Relaxed surfaces of BeMg15O16 (F-43m)

Miller indices refer to the conventional cell with roughly a = 10.5 Å. A slab's termination, or an adsorbate's site, needn't be the most stable one. Unless it was free, the lattice is the bulk crystal's, which may come from another functional.

A (100) slab (2 Be, 30 Mg and 32 O atoms), relaxed in r2SCAN with the first 24 atoms held:
64
Lattice="7.5055 0 0 0 7.5055 0 0 0 24.9343" pbc="T T F"
Mg 3.753 3.753 10.828
Mg 3.753 0 10.94
Mg 1.83 1.923 10.94
Mg 5.676 1.923 10.94
Mg 0 3.753 10.94
Mg 1.83 5.582 10.94
Mg 5.676 5.582 10.94
Mg 0 0 11.053
O 3.753 1.551 12.037
O 0 2.198 12.04
O 0 5.308 12.04
O 3.753 5.955 12.037
O 2.159 3.753 12.467
O 5.346 3.753 12.467
O 1.389 0 12.612
O 6.116 0 12.612
Mg 0 3.753 13.528
Be 0 0 13.594
Mg 1.797 1.797 13.594
Mg 5.709 1.797 13.594
Mg 3.753 3.753 13.594
Mg 1.797 5.709 13.594
Mg 5.709 5.709 13.594
Mg 3.753 0 13.66
O 2.672 3.753 6.738
O 5.638 3.753 6.73
O 2.546 0 6.919
Mg 2.525 1.861 6.875
Mg 2.525 5.645 6.875
Be 4.198 3.753 7.254
O 0.562 1.909 7.841
O 0.562 5.596 7.841
Mg 6.128 2.343 7.903
Mg 6.128 5.163 7.903
O 4.194 1.965 8.029
O 4.194 5.54 8.029
Mg 1.194 3.753 8.132
Mg 0.991 0 8.163
Mg 4.179 0 8.153
O 5.983 3.753 9.693
O 5.635 0 9.849
O 1.872 3.753 9.941
O 1.799 0 9.988
O 0.064 1.406 14.396
O 3.563 1.953 14.362
O 3.563 5.552 14.362
O 0.064 6.099 14.396
O 5.882 3.753 14.837
O 5.232 0 14.98
O 1.694 3.753 15.587
Mg 7.1 0 16.146
Mg 3.834 3.753 16.128
Mg 7.287 3.753 16.237
O 1.908 0 16.35
Mg 3.948 0 16.551
Mg 1.802 1.91 16.796
Mg 1.802 5.595 16.796
O 7.38 2.138 17.291
O 3.779 2.165 17.274
O 3.779 5.34 17.274
O 7.38 5.367 17.291
O 5.59 0 17.718
Mg 5.592 1.823 17.878
Mg 5.592 5.682 17.878

A (110) slab (3 Be, 45 Mg and 48 O atoms), relaxed in r2SCAN with the first 40 atoms held:
96
Lattice="7.5055 0 0 0 10.6143 0 0 0 25.485" pbc="T T F"
Mg 1.83 2.654 10.82
Mg 5.676 2.654 10.82
Mg 1.956 5.307 10.786
Mg 5.549 5.307 10.786
Mg 1.797 0 10.946
Mg 5.709 0 10.946
Mg 1.923 7.961 10.913
Mg 5.582 7.961 10.913
O 0 4.18 11.149
O 3.753 1.557 11.192
O 3.753 6.861 11.187
O 0 9.632 11.353
Be 0 0 12.742
O 1.389 0.982 12.742
O 6.116 0.982 12.742
Mg 0 2.541 12.742
Mg 3.753 2.654 12.742
O 2.202 3.75 12.742
O 5.304 3.75 12.742
Mg 0 5.307 12.742
Mg 3.753 5.373 12.742
O 1.593 6.434 12.742
O 5.912 6.434 12.742
Mg 3.753 7.961 12.742
Mg 0 8.073 12.742
O 2.198 9.06 12.742
O 5.308 9.06 12.742
Mg 3.753 10.548 12.742
O 0 9.632 14.132
O 3.753 1.557 14.293
O 0 4.18 14.336
O 3.753 6.861 14.297
Mg 1.797 0 14.539
Mg 5.709 0 14.539
Mg 1.923 7.961 14.572
Mg 5.582 7.961 14.572
Mg 1.83 2.654 14.665
Mg 5.676 2.654 14.665
Mg 1.956 5.307 14.699
Mg 5.549 5.307 14.699
O 3.753 5.455 7.249
O 0 1.555 7.345
O 3.753 0.203 7.444
Mg 1.91 0.921 7.464
Mg 5.595 0.921 7.464
O 0 6.999 7.495
Mg 2.005 6.198 7.558
Mg 5.501 6.198 7.558
Mg 0 3.296 8.646
Mg 3.753 3.933 8.621
Mg 3.753 9.169 8.639
Mg 0 8.609 8.714
O 2.262 2.271 8.891
O 5.244 2.271 8.891
O 1.466 4.805 8.869
O 6.04 4.805 8.869
O 1.479 10.063 8.918
O 6.026 10.063 8.918
O 2.452 7.484 9.038
O 5.053 7.484 9.038
Mg 0 0.641 9.068
Mg 0 5.957 9.13
Mg 3.753 1.121 9.298
Be 3.753 6.926 9.576
O 0 7.233 10.549
O 0 1.761 10.557
O 3.753 4.438 10.562
O 3.753 9.751 10.56
O 0 1.761 14.928
O 3.753 4.438 14.923
O 0 7.233 14.936
O 3.753 9.751 14.925
Be 3.753 6.926 15.909
Mg 3.753 1.121 16.187
Mg 0 0.641 16.417
Mg 0 5.957 16.355
O 2.452 7.484 16.447
O 5.053 7.484 16.447
O 2.262 2.271 16.594
O 5.244 2.271 16.594
O 1.466 4.805 16.616
O 6.04 4.805 16.616
O 1.479 10.063 16.567
O 6.026 10.063 16.567
Mg 0 3.296 16.839
Mg 0 8.609 16.771
Mg 3.753 9.169 16.846
Mg 3.753 3.933 16.864
Mg 2.005 6.198 17.927
Mg 5.501 6.198 17.927
O 3.753 0.203 18.041
Mg 1.91 0.921 18.021
Mg 5.595 0.921 18.021
O 0 6.999 17.99
O 0 1.555 18.14
O 3.753 5.455 18.236

A (100) slab (2 Be, 30 Mg and 32 O atoms), relaxed in r2SCAN with the first 32 atoms held:
64
Lattice="7.5055 0 0 0 7.5055 0 0 0 25.9212" pbc="T T F"
O 0 1.389 10.683
O 0 6.116 10.683
O 3.753 2.159 10.828
O 3.753 5.346 10.828
O 2.198 0 11.255
O 5.308 0 11.255
O 1.551 3.753 11.258
O 5.955 3.753 11.258
Mg 0 0 12.242
Mg 3.753 0 12.355
Mg 1.923 1.83 12.355
Mg 5.582 1.83 12.355
Mg 0 3.753 12.355
Mg 1.923 5.676 12.355
Mg 5.582 5.676 12.355
Mg 3.753 3.753 12.467
O 3.753 1.555 13.454
O 0 2.202 13.451
O 0 5.304 13.451
O 3.753 5.95 13.454
O 1.593 0 13.881
O 5.912 0 13.881
O 2.364 3.753 14.026
O 5.142 3.753 14.026
Mg 3.753 0 14.942
Mg 0 0 15.008
Mg 1.956 1.956 15.008
Mg 5.549 1.956 15.008
Be 3.753 3.753 15.008
Mg 1.956 5.549 15.008
Mg 5.549 5.549 15.008
Mg 0 3.753 15.074
Mg 0 0 7.3
O 1.365 0 8.742
O 6.14 0 8.742
O 1.821 3.753 8.808
O 5.685 3.753 8.808
Mg 3.753 3.753 9.569
Mg 1.782 1.849 9.692
Mg 5.723 1.849 9.692
Mg 1.782 5.656 9.692
Mg 5.723 5.656 9.692
Be 0 0 9.776
Mg 0 3.753 9.79
Mg 3.753 0 9.993
O 0 1.908 15.835
O 3.753 2.379 15.812
O 3.753 5.127 15.812
O 0 5.597 15.835
O 2.187 0 16.535
O 5.318 0 16.535
O 1.729 3.753 17.37
O 5.776 3.753 17.37
Mg 3.753 3.753 17.563
Mg 3.753 0 17.721
Mg 1.716 1.76 17.814
Mg 5.789 1.76 17.814
Mg 1.716 5.746 17.814
Mg 5.789 5.746 17.814
O 3.753 1.792 18.392
Mg 0 3.753 18.378
O 3.753 5.714 18.392
O 0 1.839 18.701
O 0 5.666 18.701

A (331) slab (5 Be, 75 Mg and 80 O atoms), relaxed in r2SCAN with the first 59 atoms held:
160
Lattice="7.5055 0 0 3.7527 16.3578 0 0 0 26.5213" pbc="T T F"
O 2.364 6.983 11.222
O 5.142 6.983 11.222
Be 3.753 6.027 11.447
O 7.505 13.062 11.387
Mg 5.676 14.195 11.402
Mg 9.335 14.195 11.402
O 7.505 15.757 11.372
Mg 7.505 5.962 11.462
O 1.555 4.514 11.804
O 5.95 4.514 11.804
Mg 3.753 3.553 12.03
O 3.753 10.461 12.039
O 3.753 13.213 12.016
Mg 7.505 3.444 12.056
Mg 5.709 11.641 12.134
Mg 9.302 11.641 12.134
O 2.159 1.958 12.406
O 5.346 1.958 12.406
Mg 7.505 0.925 12.65
O 7.505 7.898 12.6
Mg 3.753 0.861 12.665
Mg 5.582 9.051 12.71
Mg 9.428 9.051 12.71
O 7.505 10.778 12.756
O 3.753 5.389 13.025
O 5.304 15.703 13.022
O 9.707 15.703 13.022
Mg 1.956 6.439 13.196
Mg 5.549 6.439 13.196
O 3.753 8.043 13.23
Mg 7.505 14.526 13.299
Mg 3.753 14.636 13.274
O 6.116 13.009 13.657
O 8.895 13.009 13.657
O 7.505 2.73 13.822
Mg 1.83 3.864 13.837
Mg 5.676 3.864 13.837
O 7.505 5.425 13.807
Mg 3.753 11.989 13.897
Be 7.505 12.053 13.882
O 5.308 10.541 14.239
O 9.703 10.541 14.239
O 3.753 0.13 14.474
O 3.753 2.882 14.451
Mg 3.753 9.47 14.491
Mg 7.505 9.58 14.465
Mg 1.797 1.31 14.569
Mg 5.709 1.31 14.569
O 5.912 7.984 14.841
O 9.099 7.984 14.841
O 3.753 13.924 15.035
Mg 7.505 6.887 15.1
Mg 3.753 6.952 15.085
Mg 5.676 15.077 15.145
Mg 9.335 15.077 15.145
O 7.505 0.447 15.191
O 2.202 5.372 15.457
O 5.304 5.372 15.457
O 7.505 11.416 15.46
Mg 7.505 8.286 6.916
O 6.12 7.003 7.059
O 8.891 7.003 7.059
O 3.753 15.47 7.148
O 3.753 0.139 7.324
Mg 5.541 16.116 7.499
Mg 9.47 16.116 7.499
Mg 3.753 4.687 7.608
O 7.505 12.788 7.596
O 2.294 3.408 7.744
O 5.212 3.408 7.744
Mg 3.753 2.035 7.765
Mg 7.505 2.659 7.949
Mg 7.505 5.809 7.85
Mg 5.628 12.989 7.952
Mg 9.383 12.989 7.952
O 7.505 9.653 8.294
O 3.753 12.781 8.324
Mg 2.44 7.605 8.45
Mg 5.066 7.605 8.45
O 3.753 6.274 8.655
O 1.303 1.152 8.807
O 6.202 1.152 8.807
O 3.753 9.153 8.816
Mg 5.656 10.179 8.965
Mg 9.355 10.179 8.965
Mg 3.753 14.705 8.974
O 7.505 4.188 9.115
O 5.916 14.687 9.146
O 9.095 14.687 9.146
Mg 7.505 15.993 9.31
Mg 7.505 13.287 9.501
Be 7.505 0.875 9.652
Mg 2.071 2.814 9.725
Mg 5.434 2.814 9.725
O 7.505 6.653 9.665
O 3.753 1.627 9.833
O 5.765 11.931 9.844
O 9.246 11.931 9.844
Mg 1.983 5.404 10.019
Mg 5.522 5.404 10.019
O 3.753 4.413 10.284
Mg 3.753 11.949 10.262
O 3.753 15.822 10.571
Mg 7.505 8.306 10.675
O 5.979 9.501 10.737
O 9.032 9.501 10.737
Mg 7.505 10.878 10.683
O 7.505 1.882 10.862
Mg 3.753 8.609 11.002
Mg 1.87 0.513 11.056
Mg 5.635 0.513 11.056
Mg 3.753 4.244 15.718
O 7.505 14.184 15.655
Be 7.505 2.071 15.842
O 1.323 2.838 15.918
O 6.182 2.838 15.918
Mg 7.505 4.422 15.919
Mg 6.17 12.687 16.027
Mg 8.84 12.687 16.027
O 3.753 8.597 16.198
Mg 5.42 10.146 16.451
Mg 9.591 10.146 16.451
O 3.753 11.277 16.472
O 7.505 8.983 16.623
O 2.143 0.329 16.729
O 5.363 0.329 16.729
Mg 3.753 1.745 16.877
Mg 5.852 7.657 16.867
Mg 9.159 7.657 16.867
Mg 3.753 15.755 16.957
O 7.505 6.317 17.071
Mg 3.753 13.064 17.072
O 5.31 14.165 17.072
O 9.701 14.165 17.072
Mg 7.505 15.457 17.386
O 3.753 3.643 17.518
O 3.753 6.573 17.728
Mg 2.459 4.999 17.928
Mg 5.046 4.999 17.928
Be 3.753 8.238 17.886
O 6.115 11.479 17.877
O 8.896 11.479 17.877
Mg 7.505 10.022 18.172
O 2.34 8.974 18.251
O 5.165 8.974 18.251
Mg 1.685 1.022 18.608
Mg 5.82 1.022 18.608
Mg 3.753 10.848 18.568
Mg 7.505 12.559 18.563
O 3.753 0.942 18.761
O 7.505 1.993 18.913
Mg 7.505 6.187 19.048
Mg 5.195 14.213 19.043
Mg 9.816 14.213 19.043
O 3.753 15.659 18.955
O 3.753 12.801 19.146
O 7.505 14.314 19.128
O 1.383 4.994 19.442
O 6.122 4.994 19.442
Mg 7.505 3.691 19.659

A (311) slab (4 Be, 60 Mg and 64 O atoms), relaxed in r2SCAN with the first 75 atoms held:
128
Lattice="7.5055 0 0 -3.7527 12.4464 0 0 0 30.2773" pbc="T T F"
O 3.753 1.473 11.398
O -1.389 7.208 11.77
O 1.389 7.208 11.77
Mg 3.753 11.363 11.757
Mg 1.797 5.164 11.893
Mg 5.709 5.164 11.893
O 3.753 8.856 11.912
Mg 0 11.315 11.859
O 0 9.44 12.19
O 1.551 2.731 12.467
O 5.955 2.731 12.467
Mg 1.923 0.524 12.639
Mg 5.582 0.524 12.639
Be 0 6.789 12.659
Mg 3.753 6.761 12.718
O 3.753 4.355 12.757
O 0 5.114 12.955
O -2.159 10.664 13.24
O 2.159 10.664 13.24
Mg -1.797 8.414 13.425
Mg 1.797 8.414 13.425
Mg 0 2.263 13.459
O 0 12.253 13.516
Mg 3.753 2.215 13.561
O 0 0.393 13.789
O 2.198 6.126 14.064
O 5.308 6.126 14.064
O 0 7.627 14.14
Mg 0 10.212 14.199
Mg 1.923 4.002 14.279
Mg 5.582 4.002 14.279
Mg 3.753 10.183 14.259
O 3.753 8.262 14.599
O 2.364 1.55 14.97
O 5.142 1.55 14.97
Mg 0 5.705 14.957
O 0 3.198 15.112
Mg 3.753 5.657 15.059
Mg -1.797 11.953 15.093
Mg 1.797 11.953 15.093
O 3.753 3.782 15.39
O -1.551 9.52 15.667
O 1.551 9.52 15.667
Mg -1.923 7.313 15.839
Mg 1.923 7.313 15.839
Mg 0 1.103 15.919
Be 3.753 1.131 15.859
O 3.753 11.144 15.957
O 0 11.902 16.155
O 1.593 5.006 16.44
O 5.912 5.006 16.44
Mg 1.956 2.757 16.625
Mg 5.549 2.757 16.625
O 3.753 6.595 16.717
Mg 0 9.052 16.659
Mg 3.753 9.004 16.761
O 0 7.182 16.99
O 1.555 0.469 17.265
O 5.95 0.469 17.265
O 3.753 1.969 17.34
Mg 3.753 4.554 17.4
Mg 0 4.526 17.459
Mg -1.923 10.791 17.479
Mg 1.923 10.791 17.479
O 0 2.604 17.799
Mg 3.753 0.048 18.157
O -2.364 8.339 18.171
O 2.364 8.339 18.171
Mg 0 0 18.259
Mg 1.956 6.295 18.293
Mg 5.549 6.295 18.293
O 0 9.987 18.312
O 3.753 10.571 18.591
O 2.202 3.862 18.868
O 5.304 3.862 18.868
Mg 3.753 0.273 7.584
Be 0 0.005 8.044
O 1.353 0.831 8.14
O 6.152 0.831 8.14
O 3.753 10.945 8.247
Mg 0 2.478 8.527
Mg -1.962 10.599 8.81
Mg 1.962 10.599 8.81
O -1.789 8.771 9.535
O 1.789 8.771 9.535
O 1.503 3.126 9.796
O 6.003 3.126 9.796
Mg 3.753 7.726 10.038
Mg 1.867 1.108 10.051
Mg 5.639 1.108 10.051
Mg 0 7.938 10.316
O 3.753 5.888 10.806
O -1.748 11.487 10.76
O 1.748 11.487 10.76
Mg 3.753 3.446 10.854
O 0 0.84 11.07
Mg 0 2.886 11.098
Mg -1.891 9.524 11.3
Mg 1.891 9.524 11.3
Mg 0 7.959 18.972
Mg 1.413 2.031 19.12
Mg 6.092 2.031 19.12
O 0 5.979 19.117
Be 3.753 7.804 19.067
O 3.753 6.256 19.219
Mg 3.753 3.041 19.808
O 0 1.014 19.922
O 3.753 0.994 19.898
Mg -2.316 9.614 19.908
Mg 2.316 9.614 19.908
O 3.753 8.485 20.584
Mg 1.717 4.621 20.823
Mg 5.788 4.621 20.823
O 0 8.668 20.842
O -1.951 11.227 20.839
O 1.951 11.227 20.839
Mg 0 11.646 20.998
Mg 3.753 11.942 21.027
O 3.753 4.257 21.253
Mg 3.753 6.304 21.255
O 0 4.084 21.553
O -1.857 6.384 21.742
O 1.857 6.384 21.742
O 0 9.638 22.006
Mg -1.316 8.054 22.468
Mg 1.316 8.054 22.468
Mg 0 5.727 22.592
O 0 7.363 23.628
